Relaxed crystal structures

HgNbSe3 (P4/nmm), relaxed in r2SCAN+rVV10:
{"group": "P4/nmm", "origin": 2, "cell": {"a": 4.484, "c": 12.123}, "sites": [["Hg", "2a", 0.75, 0.25, 0], ["Nb", "2c", 0.25, 0.25, 0.4964], ["Se", "2c", 0.25, 0.25, 0.8669], ["Se", "4f", 0.75, 0.25, 0.3702]]}

HgNbSe3 (P21), relaxed in r2SCAN+rVV10:
{"group": "P2_1", "cell": {"a": 6.908, "b": 5.972, "c": 12.778, "beta": 97.7}, "sites": [["Nb", "2a", 0.1248, -0.0017, 0.0002], ["Nb", "2a", 0.6252, 0, -0.0002], ["Se", "2a", 0.1583, 0.3318, 0.1326], ["Se", "2a", 0.6574, 0.3325, 0.1325], ["Se", "2a", 0.0925, 0.3297, 0.8679], ["Se", "2a", 0.5919, 0.3335, 0.8678], ["Hg", "2a", 0.776, 0.3429, 0.6056], ["Hg", "2a", 0.2762, 0.3429, 0.6054], ["Se", "2a", 1.0278, 0.6418, 0.6124], ["Se", "2a", 0.5267, 0.0433, 0.608]]}

HgNbSe3 (Cmcm), relaxed in r2SCAN+rVV10:
{"group": "Cmcm", "cell": {"a": 3.484, "b": 15.457, "c": 8.327}, "sites": [["Hg", "4a", 0, 0, 0], ["Nb", "4c", 0, 0.2636, 0.25], ["Se", "4c", 0, 0.8912, 0.25], ["Se", "8f", 0, 0.6735, 0.0734]]}

HgNbSe3 (P21), relaxed in r2SCAN+rVV10:
{"group": "P2_1", "cell": {"a": 6.869, "b": 6.012, "c": 36.66, "beta": 92.64}, "sites": [["Nb", "2a", 0.125, 0.0029, 0], ["Nb", "2a", 0.625, 0.0029, 0], ["Se", "2a", 0.1362, 0.3352, 0.0457], ["Se", "2a", 0.6362, 0.3353, 0.0457], ["Se", "2a", 0.3862, 0.8353, 0.0457], ["Se", "2a", 0.8862, 0.8353, 0.0457], ["Nb", "2a", 0.1682, -0.0024, 0.1753], ["Nb", "2a", 0.6678, -0.0018, 0.1754], ["Nb", "2a", 0.4179, 0.5, 0.1753], ["Nb", "2a", 0.9182, 0.4986, 0.1755], ["Se", "2a", 0.1564, 0.6661, 0.1297], ["Se", "2a", 0.6572, 0.6664, 0.1298], ["Se", "2a", 0.4069, 0.1665, 0.1298], ["Se", "2a", 0.9068, 0.1659, 0.1299], ["Se", "2a", 0.1789, 0.6661, 0.2214], ["Se", "2a", 0.6797, 0.6661, 0.2214], ["Se", "2a", 0.4288, 0.1685, 0.2211], ["Se", "2a", 0.9297, 0.1643, 0.2211], ["Hg", "2a", 0.2083, 0.1568, 0.3224], ["Hg", "2a", 0.7044, 0.1576, 0.3067], ["Se", "2a", 0.9539, 0.4548, 0.3108], ["Se", "2a", 0.4562, 0.8601, 0.3095], ["Hg", "2a", 0.2255, 0.6564, 0.4046], ["Hg", "2a", 0.7181, 0.6573, 0.3721], ["Se", "2a", 0.9735, 0.9522, 0.3862], ["Se", "2a", 0.4702, 0.3622, 0.3862], ["Hg", "2a", 0.2463, 0.1576, 0.481], ["Hg", "2a", 0.737, 0.1569, 0.4437], ["Se", "2a", 0.9913, 0.4503, 0.4622], ["Se", "2a", 0.4908, 0.8641, 0.4621]]}

HgNbSe3 (C2), relaxed in r2SCAN+rVV10:
{"group": "C2", "cell": {"a": 13.732, "b": 11.975, "c": 13.285, "beta": 88.92}, "sites": [["Nb", "2a", 0, -0.0013, 0], ["Nb", "2a", 0, 0.5, 0], ["Nb", "4c", 0.2497, -0.0003, -0.0008], ["Nb", "4c", 0.1252, 0.2503, -0.0009], ["Nb", "4c", 0.3744, 0.2513, -0.0009], ["Se", "4c", -0.0015, 0.1659, 0.1251], ["Se", "4c", 0.2476, 0.166, 0.1243], ["Se", "4c", 0.4969, 0.1669, 0.125], ["Se", "4c", 0.7479, 0.1664, 0.1277], ["Se", "4c", 0.1219, 0.416, 0.1264], ["Se", "4c", 0.373, 0.4159, 0.1274], ["Se", "4c", 0.6233, 0.4167, 0.1278], ["Se", "4c", 0.8726, 0.4164, 0.1266], ["Hg", "4c", 0.4278, 0.1223, 0.3791], ["Hg", "4c", 0.0737, 0.2273, 0.3754], ["Hg", "4c", 0.8291, 0.3343, 0.3772], ["Hg", "4c", 0.6731, 0.0153, 0.3724], ["Se", "4c", 0.2357, 0.3213, 0.3645], ["Se", "4c", 0.266, 0.0277, 0.3797], ["Se", "4c", 0.9053, 0.1472, 0.3873], ["Se", "4c", 0.5961, 0.2026, 0.3836]]}

HgNbSe3 (P1), relaxed in r2SCAN+rVV10:
{"group": "P1", "cell": {"a": 6.037, "b": 9.211, "c": 35.561, "alpha": 88.82, "beta": 89.62, "gamma": 70.93}, "sites": [["Nb", "1a", 0, 0, 0], ["Nb", "1a", 0.3999, 0.2001, 0], ["Nb", "1a", 0.7999, 0.4001, 0], ["Nb", "1a", 0.2001, 0.5999, 0], ["Nb", "1a", 0.6, 0.8001, 0], ["Nb", "1a", -0.0094, -0.0089, 0.1794], ["Nb", "1a", 0.4044, 0.1858, 0.1792], ["Nb", "1a", 0.7974, 0.379, 0.1787], ["Nb", "1a", 0.206, 0.5829, 0.1789], ["Nb", "1a", 0.598, 0.7902, 0.179], ["Nb", "1a", -0.0007, 0.0144, 0.8198], ["Nb", "1a", 0.3977, 0.2147, 0.8201], ["Nb", "1a", 0.8005, 0.4133, 0.8199], ["Nb", "1a", 0.2014, 0.6143, 0.8199], ["Nb", "1a", 0.5994, 0.8139, 0.8198], ["Se", "1a", 0.3334, -0.0038, 0.0468], ["Se", "1a", 0.7335, 0.1962, 0.0468], ["Se", "1a", 0.1332, 0.3963, 0.0468], ["Se", "1a", 0.5334, 0.5964, 0.0468], ["Se", "1a", 0.9335, 0.7961, 0.0468], ["Se", "1a", 0.3333, 0.0038, 0.9532], ["Se", "1a", 0.7332, 0.2037, 0.9532], ["Se", "1a", 0.1333, 0.4037, 0.9532], ["Se", "1a", 0.5333, 0.6038, 0.9532], ["Se", "1a", 0.9334, 0.8037, 0.9532], ["Se", "1a", 0.6655, -0.0102, 0.1322], ["Se", "1a", 0.069, 0.1884, 0.1325], ["Se", "1a", 0.4658, 0.3892, 0.1319], ["Se", "1a", 0.8663, 0.5884, 0.1336], ["Se", "1a", 0.264, 0.7916, 0.1334], ["Se", "1a", 0.6635, -0.0179, 0.2268], ["Se", "1a", 0.0684, 0.1823, 0.2263], ["Se", "1a", 0.4682, 0.3817, 0.2263], ["Se", "1a", 0.8668, 0.5798, 0.2245], ["Se", "1a", 0.2627, 0.7843, 0.2258], ["Se", "1a", 0.6663, 0.0104, 0.8666], ["Se", "1a", 0.0657, 0.2102, 0.867], ["Se", "1a", 0.4669, 0.4106, 0.8668], ["Se", "1a", 0.8674, 0.6103, 0.8665], ["Se", "1a", 0.2669, 0.8109, 0.8667], ["Se", "1a", 0.6633, 0.0192, 0.7732], ["Se", "1a", 0.0658, 0.2178, 0.7729], ["Se", "1a", 0.4675, 0.4175, 0.7732], ["Se", "1a", 0.8688, 0.6172, 0.773], ["Se", "1a", 0.2656, 0.8187, 0.7728], ["Hg", "1a", 0.2268, 0.8804, 0.3051], ["Se", "1a", 0.8476, 0.0843, 0.3175], ["Se", "1a", 0.3032, 0.3374, 0.3202], ["Se", "1a", 0.5787, 0.7023, 0.3375], ["Hg", "1a", 0.0832, 0.2151, 0.3691], ["Hg", "1a", 0.9167, 0.5278, 0.3013], ["Hg", "1a", 0.7635, 0.9275, 0.3728], ["Se", "1a", 0.3799, 0.0057, 0.4141], ["Se", "1a", 0.7297, 0.3304, 0.4159], ["Se", "1a", 0.0218, 0.6862, 0.4134], ["Hg", "1a", 0.5137, 0.1578, 0.4641], ["Hg", "1a", 0.3769, 0.5071, 0.3761], ["Hg", "1a", 0.2021, 0.8139, 0.4628], ["Se", "1a", -0.0848, 0.046, 0.5017], ["Se", "1a", 0.2423, 0.3841, 0.5031], ["Se", "1a", 0.5746, 0.7171, 0.5051], ["Hg", "1a", 0.1109, 0.2187, 0.5524], ["Hg", "1a", 0.8455, 0.4969, 0.4642], ["Hg", "1a", 0.8024, 0.8889, 0.5535], ["Se", "1a", 0.4046, -0.0006, 0.5934], ["Se", "1a", 0.7134, 0.3208, 0.5902], ["Se", "1a", 0.0394, 0.6542, 0.5939], ["Hg", "1a", 0.5088, 0.1681, 0.646], ["Hg", "1a", 0.4279, 0.5625, 0.555], ["Hg", "1a", 0.2206, 0.8162, 0.6371], ["Se", "1a", -0.0728, 0.0256, 0.6812], ["Se", "1a", 0.2325, 0.3693, 0.6872], ["Se", "1a", 0.5268, 0.6357, 0.6852], ["Hg", "1a", -0.1228, 0.4278, 0.6458], ["Hg", "1a", 0.7418, 0.8217, 0.6882]]}

HgNbSe3 (P1), relaxed in r2SCAN+rVV10:
{"group": "P1", "cell": {"a": 13.87, "b": 6.019, "c": 25.31, "alpha": 86.56, "beta": 86.34, "gamma": 90.11}, "sites": [["Nb", "1a", 0, 0.25, 0.126], ["Nb", "1a", 0.25, 0.2489, 0.126], ["Nb", "1a", 0.5001, 0.2484, 0.1254], ["Nb", "1a", 0.7496, 0.2509, 0.1258], ["Nb", "1a", 0.1247, 0.7482, 0.1257], ["Nb", "1a", 0.3748, 0.7485, 0.1262], ["Nb", "1a", 0.6245, 0.7502, 0.1256], ["Nb", "1a", 0.8743, 0.7495, 0.1256], ["Nb", "1a", 0.0289, 0.312, 0.8721], ["Nb", "1a", 0.2791, 0.3141, 0.8716], ["Nb", "1a", 0.5294, 0.3161, 0.8721], ["Nb", "1a", 0.7791, 0.3124, 0.8719], ["Nb", "1a", 0.154, 0.8124, 0.8723], ["Nb", "1a", 0.4043, 0.8142, 0.8713], ["Nb", "1a", 0.6543, 0.813, 0.8718], ["Nb", "1a", 0.9034, 0.8108, 0.8726], ["Se", "1a", 0.0072, 0.5987, 0.0596], ["Se", "1a", 0.2576, 0.5985, 0.06], ["Se", "1a", 0.5072, 0.5995, 0.0596], ["Se", "1a", 0.7569, 0.5996, 0.0598], ["Se", "1a", 0.1325, 0.099, 0.06], ["Se", "1a", 0.3823, 0.0982, 0.0599], ["Se", "1a", 0.6328, 0.0998, 0.0591], ["Se", "1a", 0.8825, 0.0995, 0.0602], ["Se", "1a", -0.0091, 0.5684, 0.1918], ["Se", "1a", 0.2417, 0.5653, 0.1928], ["Se", "1a", 0.4919, 0.563, 0.1918], ["Se", "1a", 0.7413, 0.5669, 0.1926], ["Se", "1a", 0.1172, 0.0637, 0.1921], ["Se", "1a", 0.3671, 0.0653, 0.1925], ["Se", "1a", 0.6175, 0.0671, 0.1916], ["Se", "1a", 0.8671, 0.0667, 0.1926], ["Se", "1a", 0.0213, 0.9622, 0.9385], ["Se", "1a", 0.272, 0.9642, 0.9375], ["Se", "1a", 0.5213, 0.9641, 0.9376], ["Se", "1a", 0.771, 0.9629, 0.938], ["Se", "1a", 0.1466, 0.4625, 0.938], ["Se", "1a", 0.3962, 0.4653, 0.9377], ["Se", "1a", 0.6467, 0.464, 0.9381], ["Se", "1a", 0.8963, 0.4611, 0.9382], ["Se", "1a", 0.0358, 0.992, 0.8068], ["Se", "1a", 0.2864, 0.9972, 0.8047], ["Se", "1a", 0.5376, 1.0014, 0.806], ["Se", "1a", 0.7872, 0.9956, 0.8051], ["Se", "1a", 0.1616, 0.4977, 0.8055], ["Se", "1a", 0.4119, 0.4971, 0.8051], ["Se", "1a", 0.6626, 0.4966, 0.8053], ["Se", "1a", 0.9121, 0.4954, 0.8054], ["Hg", "1a", 0.0764, 0.0064, 0.5059], ["Hg", "1a", 0.5609, 0.5207, 0.4866], ["Hg", "1a", 0.8107, 0.4413, 0.5441], ["Hg", "1a", 0.3519, 0.021, 0.5631], ["Hg", "1a", 0.2898, 0.5374, 0.4335], ["Hg", "1a", 0.7877, -0.0685, 0.4457], ["Hg", "1a", 0.672, 0.0031, 0.6565], ["Hg", "1a", 0.1447, 0.5307, 0.6009], ["Hg", "1a", 0.4674, 0.0533, 0.3876], ["Hg", "1a", 0.9642, 0.5162, 0.3892], ["Hg", "1a", 0.5282, 0.4897, 0.6289], ["Hg", "1a", 0.9548, 0.0533, 0.6367], ["Hg", "1a", 0.5847, 0.5582, 0.3462], ["Hg", "1a", 0.19, 0.0859, 0.3667], ["Hg", "1a", 0.1967, -0.0082, 0.6771], ["Hg", "1a", 0.9299, 0.0437, 0.3195], ["Se", "1a", 0.2154, 0.2778, 0.5234], ["Se", "1a", 0.6951, 0.7735, 0.5316], ["Se", "1a", 0.9147, 0.2406, 0.4725], ["Se", "1a", 0.4132, 0.7939, 0.4743], ["Se", "1a", 0.9822, 0.7305, 0.5768], ["Se", "1a", 0.5267, 0.1954, 0.5655], ["Se", "1a", 0.1159, 0.7573, 0.4229], ["Se", "1a", 0.6343, 0.2654, 0.4122], ["Se", "1a", 0.7985, 0.2983, 0.6465], ["Se", "1a", 0.3014, 0.7048, 0.6388], ["Se", "1a", 0.335, 0.3401, 0.348], ["Se", "1a", 0.8124, 0.7523, 0.3544], ["Se", "1a", 0.5377, 0.7656, 0.6953], ["Se", "1a", 0.0744, 0.2807, 0.6893], ["Se", "1a", 0.4967, 0.849, 0.3002], ["Se", "1a", 1.0577, 0.3283, 0.3092]]}

HgNbSe3 (P1), relaxed in r2SCAN+rVV10:
{"group": "P1", "cell": {"a": 5.994, "b": 6.835, "c": 24.934, "alpha": 90.38, "beta": 92.33, "gamma": 90}, "sites": [["Hg", "1a", 0, 0, 0], ["Hg", "1a", 0.0081, 0.5009, 0.0488], ["Hg", "1a", 0.4475, 0.9898, 0.6905], ["Hg", "1a", 0.456, 0.4907, 0.7393], ["Hg", "1a", 0.4835, 0.9942, 0.8987], ["Hg", "1a", 0.4944, 0.4965, 0.9671], ["Hg", "1a", 0.9615, 0.9941, 0.7721], ["Hg", "1a", 0.9737, 0.4964, 0.8406], ["Nb", "1a", 0.0795, 0.2483, 0.4998], ["Nb", "1a", 0.0809, 0.7481, 0.5001], ["Nb", "1a", 0.2047, 0.4914, 0.2394], ["Nb", "1a", 0.2053, 0.9921, 0.2395], ["Nb", "1a", 0.5794, 0.4979, 0.4998], ["Nb", "1a", 0.5788, 0.9986, 0.4999], ["Nb", "1a", 0.7054, 0.2417, 0.2395], ["Nb", "1a", 0.7067, 0.742, 0.2392], ["Se", "1a", 0.0239, 0.2395, 0.1719], ["Se", "1a", 0.0277, 0.7406, 0.1719], ["Se", "1a", 0.0482, 0.2435, 0.307], ["Se", "1a", 0.0488, 0.7434, 0.3069], ["Se", "1a", 0.1567, 0.7356, 0.6978], ["Se", "1a", 0.1984, 0.742, 0.9249], ["Se", "1a", 0.2568, 0.2405, 0.8146], ["Se", "1a", 0.2984, 0.2454, 0.0425], ["Se", "1a", 0.3995, 0.2465, 0.4322], ["Se", "1a", 0.4001, 0.7467, 0.4323], ["Se", "1a", 0.4209, 0.2505, 0.5673], ["Se", "1a", 0.4245, 0.7494, 0.5673], ["Se", "1a", 0.5263, 0.4904, 0.1719], ["Se", "1a", 0.5262, 0.99, 0.1721], ["Se", "1a", 0.5487, 0.4938, 0.3064], ["Se", "1a", 0.5492, 0.9931, 0.3066], ["Se", "1a", 0.6797, 0.7486, 0.8141], ["Se", "1a", 0.7148, 0.7549, 0.0413], ["Se", "1a", 0.7398, 0.2453, 0.6966], ["Se", "1a", 0.7754, 0.2502, 0.9245], ["Se", "1a", 0.9004, 0.4968, 0.4326], ["Se", "1a", 0.9001, 0.9963, 0.4328], ["Se", "1a", 0.923, 0.5, 0.5671], ["Se", "1a", 0.9232, 0.9995, 0.5673]]}
